Relaxed structures: Im-3m Na(100) on Pm-3m Cu3Au(100)

4 cells of Na(100) on 5 of Cu3Au(100), with [010] along [012]; the film is strained by −0.4% and −0.4% in the plane and +1.1% along its normal. The learned potential PET-MAD placed the film on the substrate, for up to three pairs of terminations. DFT then relaxed up to 6 Å on each side of the interface, with the rest of the substrate held and the rest of the film rigid, and the same atoms of each slab alone.

The interface (Au20Cu60Na24), relaxed in r2SCAN+rVV10:
104
Lattice="3.726 7.4519 0 -7.4519 3.726 0 0 0 38.4" pbc="T T F"
Cu -0.002 1.86 6.534
Cu -5.591 3.721 6.535
Cu -1.865 3.721 6.535
Cu 1.861 3.721 6.535
Cu -3.728 5.586 6.534
Cu -0.002 5.586 6.534
Cu -1.865 7.447 6.535
Cu 1.861 7.447 6.535
Cu -3.728 9.312 6.534
Cu -0.002 9.312 6.534
Au -0.001 0 8.34
Cu -1.865 1.862 8.332
Au -3.727 3.726 8.34
Au -0.001 3.726 8.34
Cu -5.591 5.588 8.332
Cu -1.865 5.588 8.332
Cu 1.861 5.588 8.332
Au -3.727 7.452 8.34
Au -0.001 7.452 8.34
Cu -1.865 9.314 8.332
Cu -0.009 1.862 10.2
Cu -5.59 3.724 10.2
Cu -1.865 3.724 10.2
Cu 1.861 3.724 10.2
Cu -3.735 5.588 10.2
Cu -0.009 5.588 10.2
Cu -1.865 7.45 10.2
Cu 1.861 7.45 10.2
Cu -3.735 9.314 10.2
Cu -0.009 9.314 10.2
Au 0 0 12.052
Cu -1.863 1.863 12.052
Au -3.726 3.726 12.052
Au 0 3.726 12.052
Cu -5.589 5.589 12.052
Cu -1.863 5.589 12.052
Cu 1.863 5.589 12.052
Au -3.726 7.452 12.052
Au 0 7.452 12.052
Cu -1.863 9.315 12.052
Cu -3.726 1.863 13.915
Cu 0 1.863 13.915
Cu -5.589 3.726 13.915
Cu -1.863 3.726 13.915
Cu 1.863 3.726 13.915
Cu -3.726 5.589 13.915
Cu 0 5.589 13.915
Cu -1.863 7.452 13.915
Cu 1.863 7.452 13.915
Cu -3.726 9.315 13.915
Cu -1.863 1.863 15.801
Au -3.732 3.73 15.78
Au 0.004 3.727 15.779
Cu -5.59 5.593 15.803
Cu -1.867 5.591 15.809
Cu 1.867 5.587 15.808
Au -3.726 7.452 15.781
Au -0.003 7.45 15.779
Cu -1.862 9.311 15.803
Au -3.719 11.173 15.78
Cu -1.878 3.725 17.64
Cu 1.879 7.452 17.64
Cu 0.018 1.866 17.661
Cu -5.588 3.726 17.667
Cu -3.755 5.622 17.673
Cu 0.001 5.589 17.651
Cu -5.578 7.45 17.686
Cu -1.873 7.454 17.686
Cu -3.696 9.282 17.673
Cu -0.016 9.312 17.661
Cu -1.862 1.863 19.357
Cu -1.883 5.576 19.364
Cu 1.884 5.602 19.366
Cu -5.615 5.612 19.462
Cu -1.835 9.291 19.461
Au -0.034 3.744 19.562
Au -3.742 3.758 19.552
Au 0.034 7.433 19.562
Au -3.708 11.146 19.552
Au -3.725 7.452 19.699
Na -0.255 1.71 21.797
Na -3.472 2.01 21.796
Na 1.495 4.578 21.879
Na -1.495 6.59 21.877
Na -4.356 5.272 22.119
Na -3.099 9.623 22.116
Na -1.175 3.877 24.1
Na 1.168 7.293 24.101
Na 0.364 0.918 25.421
Na -4.095 2.801 25.424
Na 2.095 4.355 25.492
Na -2.1 6.813 25.494
Na -0.934 3.722 27.921
Na -4.66 5.585 27.921
Na 0.929 7.448 27.921
Na -2.797 9.311 27.921
Na -0.011 0.917 30.021
Na -3.737 2.78 30.021
Na 1.852 4.643 30.021
Na -1.874 6.506 30.021
Na -0.94 3.715 32.152
Na -4.666 5.578 32.152
Na 0.923 7.441 32.152
Na -2.803 9.304 32.152

The strained slab of Im-3m Na(100) alone (Na24), relaxed in r2SCAN+rVV10:
24
Lattice="3.726 7.4519 0 -7.4519 3.726 0 0 0 24" pbc="T T F"
Na -0.009 0.924 6.548
Na -3.732 2.786 6.544
Na 1.859 4.653 6.545
Na -1.863 6.516 6.543
Na -0.939 3.721 8.69
Na -4.661 5.583 8.686
Na 0.924 7.446 8.696
Na -2.8 9.308 8.692
Na -0.004 0.926 10.868
Na -3.733 2.791 10.871
Na 1.857 4.649 10.87
Na -1.87 6.513 10.871
Na -0.936 3.721 13.069
Na -4.662 5.584 13.069
Na 0.927 7.447 13.069
Na -2.799 9.31 13.069
Na -0.013 0.916 15.169
Na -3.739 2.779 15.169
Na 1.85 4.642 15.169
Na -1.876 6.505 15.169
Na -0.942 3.714 17.299
Na -4.668 5.577 17.299
Na 0.921 7.44 17.299
Na -2.805 9.303 17.299

The interface (Au20Cu60Na24), relaxed in r2SCAN+rVV10:
104
Lattice="3.726 7.4519 0 -7.4519 3.726 0 0 0 38.4" pbc="T T F"
Au -3.728 3.723 6.862
Au -0.002 3.723 6.862
Au -3.728 7.449 6.862
Au -0.002 7.449 6.862
Au 3.724 7.449 6.862
Cu -1.863 1.86 6.999
Cu -5.588 5.586 6.999
Cu -1.863 5.586 6.999
Cu 1.864 5.586 6.999
Cu -1.863 9.312 6.999
Cu -3.723 1.861 8.72
Cu 0.003 1.861 8.72
Cu -5.589 3.723 8.72
Cu -1.863 3.723 8.72
Cu -3.723 5.587 8.72
Cu 0.003 5.587 8.72
Cu -5.589 7.449 8.72
Cu -1.863 7.449 8.72
Cu 1.863 7.449 8.72
Cu -3.723 9.313 8.72
Cu -1.864 1.862 10.57
Au -3.727 3.725 10.581
Au -0.001 3.726 10.581
Cu -5.59 5.588 10.57
Cu -1.864 5.588 10.57
Cu 1.862 5.588 10.57
Au -3.727 7.452 10.581
Au -0.001 7.452 10.581
Au 3.725 7.452 10.581
Cu -1.864 9.314 10.57
Cu -3.726 1.863 12.422
Cu 0 1.863 12.422
Cu -5.589 3.726 12.422
Cu -1.863 3.726 12.422
Cu 1.863 3.726 12.422
Cu -3.726 5.589 12.422
Cu 0 5.589 12.422
Cu -1.863 7.452 12.422
Cu 1.863 7.452 12.422
Cu -3.726 9.315 12.422
Au 0 0 14.286
Cu -1.863 1.863 14.286
Au -3.726 3.726 14.286
Au 0 3.726 14.286
Cu -5.589 5.589 14.286
Cu -1.863 5.589 14.286
Cu 1.863 5.589 14.286
Au -3.726 7.452 14.286
Au 0 7.452 14.286
Cu -1.863 9.315 14.286
Cu 0.011 1.863 16.158
Cu -5.587 3.727 16.158
Cu -1.861 3.724 16.159
Cu -3.732 5.596 16.166
Cu 0.005 5.59 16.161
Cu -5.583 7.452 16.167
Cu -1.866 7.451 16.166
Cu 1.861 7.456 16.161
Cu -3.721 9.309 16.166
Cu -0.008 9.315 16.16
Cu -1.862 1.862 18.043
Au -7.44 3.732 18.015
Au -3.731 3.726 18.017
Au 0.006 3.713 18.026
Cu -1.85 5.586 18.026
Cu 1.857 5.596 18.036
Au -0.003 7.465 18.033
Cu -5.573 5.597 18.103
Au -3.724 7.451 18.052
Cu -1.871 9.31 18.082
Cu -3.715 1.869 19.916
Cu -0.01 1.863 19.919
Cu -5.586 3.719 19.877
Cu -1.887 3.686 19.883
Cu 1.86 3.76 19.923
Cu -3.574 5.574 19.915
Cu -0.015 5.59 19.86
Cu -1.866 7.46 19.936
Cu 1.905 7.473 19.888
Cu -3.822 9.33 19.908
Na -5.325 5.495 22.049
Na -0.249 3.903 22.097
Na 0.228 7.316 22.07
Na -2.117 9.467 22.099
Na -0.586 0.69 22.622
Na -3.156 3.112 22.584
Na 2.426 4.949 22.723
Na -2.438 6.312 22.856
Na 0.811 7.496 25.436
Na -0.931 3.771 25.461
Na -4.851 5.593 25.451
Na -2.765 9.395 25.475
Na -0.068 0.977 27.718
Na -3.794 2.84 27.718
Na 1.795 4.703 27.718
Na -1.931 6.566 27.718
Na -1.008 3.761 29.818
Na -4.734 5.624 29.818
Na 0.855 7.487 29.818
Na -2.871 9.35 29.818
Na -0.074 0.97 31.949
Na -3.8 2.833 31.949
Na 1.788 4.696 31.949
Na -1.937 6.559 31.949
